Relaxed structures from a DFT study of Be on Ta's site in Ta2O5 (C2/c)

They can include metastable forms and reference structures, such as a clean host or a free molecule. Learned potentials proposed many of the starting structures, and made any amorphous part.

A periodic cell (BeO50Ta19, charge +1), relaxed in r2SCAN:
70
Lattice="6.4114 -7.3006 0.0282 -7.7548 -2.4335 5.341 -5.068 -7.3006 -5.3974" pbc="T T T"
Ta -0.677 -13.431 -4.157
Ta -3.647 -10.912 -4.051
O -5.392 -6.74 -3.929
O -1.79 -14.924 -3.38
O -1.797 -10.032 -3.411
Be -4.146 -6.125 -3.213
O -4.321 -9.441 -2.876
O 2.115 -11.915 -2.807
O -0.829 -12.379 -2.591
O -7.175 -10.001 -2.577
O -0.789 -7.616 -2.537
O -3.325 -11.736 -2.102
O 3.136 -9.376 -2.009
O -3.364 -6.906 -1.984
Ta -1.351 -10.839 -1.547
Ta -7.827 -8.493 -1.509
Ta -4.2 -13.188 -1.361
O -6.078 -7.778 -1.354
Ta -1.512 -6.143 -1.439
O 0.269 -5.369 -1.446
O -6.064 -12.763 -1.319
Ta 2.159 -10.951 -1.285
O 0.37 -10.167 -1.342
Ta -4.301 -8.525 -1.294
Ta 2.049 -6.017 -1.255
O -2.566 -14.267 -0.727
O -8.902 -11.777 -0.725
O -2.454 -9.358 -0.728
O 3.961 -6.951 -0.667
O -2.447 -4.515 -0.722
O -4.955 -10.042 -0.183
O -4.969 -5.113 -0.167
O 1.429 -2.555 -0.154
O 1.429 -7.526 -0.141
O -7.883 -14.313 0.089
O -1.494 -11.858 0.062
O -7.815 -9.439 0.094
O -1.451 -7.021 0.147
O -1.429 -2.159 0.12
O -4.037 -12.615 0.627
O 2.39 -5.148 0.619
O -10.305 -9.895 0.677
O -3.964 -7.657 0.672
O -3.939 -2.746 0.678
O -10.521 -8.496 0.964
Ta -8.501 -6.008 1.1
Ta -8.461 -10.939 1.181
O -6.766 -6.788 1.25
Ta -2.13 -3.66 1.232
O -6.739 -11.691 1.313
O -0.331 -9.224 1.327
Ta -2.117 -8.556 1.251
O -0.343 -4.348 1.307
Ta -4.973 -10.947 1.423
Ta 1.449 -8.502 1.419
Ta -4.974 -6.121 1.371
O -9.495 -7.84 1.757
O -3.124 -10.109 1.949
O -3.141 -5.196 1.98
O -5.64 -9.467 2.515
O -5.674 -4.574 2.468
O 0.738 -7.065 2.62
O -8.591 -5.179 2.74
O -2.155 -7.568 2.807
O -4.66 -6.925 3.333
O -4.616 -2.059 3.342
Ta -2.796 -10.929 3.928
Ta -2.812 -6.057 3.919
O -1.031 -10.184 3.961
Ta -5.664 -3.581 3.985
